Relaxed surfaces of TcTi7Ca8O24 (P-1)

Miller indices refer to the conventional cell with roughly a = 7.7 Å, b = 7.7 Å, c = 7.6 Å, alpha = 90.0°, beta = 90.0°, gamma = 89.2°. A slab's termination, or an adsorbate's site, needn't be the most stable one. Unless it was free, the lattice is the bulk crystal's, which may come from another functional.

A (01-1) slab (32 Ca, 96 O, 4 Tc and 28 Ti atoms), relaxed in r2SCAN with the first 64 atoms held:
160
Lattice="10.8186 0 0 -0.192 15.3194 0 0 0 25.5274" pbc="T T F"
O -0.014 1.853 10.975
O -0.11 9.513 10.975
Ca 2.544 1.991 11.269
Ca 2.532 5.872 11.312
Ca 2.448 9.65 11.269
Ca 2.436 13.532 11.312
O 5.87 1.878 11.402
Ti -0.032 3.763 11.405
Ti 5.377 3.763 11.405
O 4.885 5.648 11.409
Ti -0.08 7.593 11.405
Tc 5.329 7.593 11.405
O 5.774 9.537 11.402
Ti -0.128 11.423 11.405
Ti 5.281 11.423 11.405
O 4.789 13.308 11.409
Ti -0.176 15.252 11.405
Tc 5.233 15.252 11.405
Ca 8.222 1.653 11.498
Ca 8.211 5.535 11.542
Ca 8.126 9.313 11.498
Ca 8.115 13.195 11.542
O -0.05 5.673 11.836
O -0.146 13.333 11.836
O 1.596 0.225 12.53
O 9.189 3.533 12.504
O 6.936 7.25 12.539
O 1.5 7.885 12.53
O 9.093 11.193 12.504
O 6.84 14.909 12.539
O 3.882 3.366 12.609
O 3.786 11.026 12.609
O 9.648 0.279 12.918
O 9.552 7.939 12.918
O 1.113 3.437 12.968
O 6.521 4.063 12.976
O 1.017 11.097 12.968
O 6.425 11.722 12.976
O 4.339 0.148 13.059
O 4.243 7.808 13.059
O 2.666 5.644 13.668
O 2.57 13.304 13.668
Ca 5.321 2.03 14.032
Ca 5.217 5.768 13.98
Ca 5.225 9.689 14.032
Ca 5.121 13.428 13.98
O 7.674 1.813 14.097
Ti 2.68 3.729 14.11
Ti 8.09 3.729 14.11
O 8.506 5.645 14.122
Ti 2.632 7.559 14.11
Ti 8.042 7.559 14.11
O 7.578 9.473 14.097
Ti 2.585 11.389 14.11
Ti 7.994 11.389 14.11
O 8.41 13.305 14.122
Ti 2.537 15.219 14.11
Ti 7.946 15.219 14.11
Ca 0.144 1.691 14.24
Ca 0.04 5.429 14.187
Ca 0.048 9.35 14.24
Ca -0.056 13.089 14.187
O 2.695 1.815 14.551
O 2.599 9.475 14.551
O 0.976 3.933 7.741
O 0.88 11.593 7.741
O 4.395 0.109 7.758
O 9.829 0.123 7.78
O 6.39 3.705 7.756
O 4.299 7.769 7.758
O 9.733 7.782 7.78
O 6.294 11.365 7.756
O 8.151 5.705 8.306
O 8.055 13.365 8.306
Ca 10.638 5.752 8.547
Ca 10.542 13.412 8.547
Ti 2.956 0.026 8.734
O 2.338 1.834 8.68
Ca 10.754 2.003 8.651
Ti 2.427 3.841 8.742
Ti 7.834 3.86 8.75
Ca 5.309 5.597 8.715
O 2.938 5.67 8.663
Ti 2.86 7.685 8.734
O 2.242 9.494 8.68
Ca 10.658 9.663 8.651
Ti 2.331 11.501 8.742
Ti 7.738 11.52 8.75
O 2.842 13.33 8.663
Ca 5.213 13.257 8.715
Ca 5.566 1.802 8.805
Ti 8.267 7.572 8.757
Ca 5.47 9.462 8.805
Ti 8.171 15.232 8.757
O 8.096 1.893 8.905
O 8 9.552 8.905
O 6.394 7.417 9.695
O 6.298 15.077 9.695
O 4.296 3.503 9.783
O 9.715 4.024 9.8
O 4.2 11.162 9.783
O 9.619 11.684 9.8
O 1.019 7.254 9.853
O 0.923 14.913 9.853
O 6.93 4.163 10.297
O 6.834 11.823 10.297
O 3.755 0.225 10.375
O 1.619 3.978 10.379
O 9.088 7.342 10.374
O 3.659 7.885 10.375
O 1.523 11.637 10.379
O 8.992 15.002 10.374
O 9.728 3.435 15.148
O 4.341 3.973 15.141
O 0.931 7.344 15.109
O 9.632 11.095 15.148
O 4.245 11.633 15.141
O 0.835 15.004 15.109
O 6.477 7.191 15.202
O 6.381 14.851 15.202
O 1.584 4.091 15.632
O 1.488 11.751 15.632
O 9.221 0.157 15.712
O 3.684 7.295 15.736
O 9.125 7.817 15.712
O 3.588 14.955 15.736
O 7.05 3.888 15.774
O 6.954 11.547 15.774
O 5.426 1.772 16.619
O 5.33 9.432 16.619
Ca 7.948 1.871 16.695
Ca 7.852 9.531 16.695
O 0.452 1.874 16.829
Ti 10.567 3.649 16.777
Ti 5.155 3.753 16.757
Ca 8.118 5.695 16.792
Tc 0.129 7.53 16.822
Ti 5.594 7.463 16.765
O 0.356 9.534 16.829
Ti 10.471 11.309 16.777
Ti 5.059 11.413 16.757
Ca 8.022 13.355 16.792
Ti 5.498 15.122 16.765
Tc 0.033 15.189 16.822
Ca 2.802 1.639 16.876
O 10.523 5.602 16.877
Ca 2.706 9.299 16.876
O 10.427 13.261 16.877
Ca 2.756 5.57 16.977
Ca 2.66 13.23 16.977
O 5.298 5.612 17.192
O 5.202 13.272 17.192
O 3.693 3.55 17.734
O 7.046 7.608 17.743
O 3.597 11.21 17.734
O 6.95 15.268 17.743
O 9.126 3.524 17.757
O 9.03 11.184 17.757
O 1.658 7.387 17.865
O 1.563 15.046 17.865
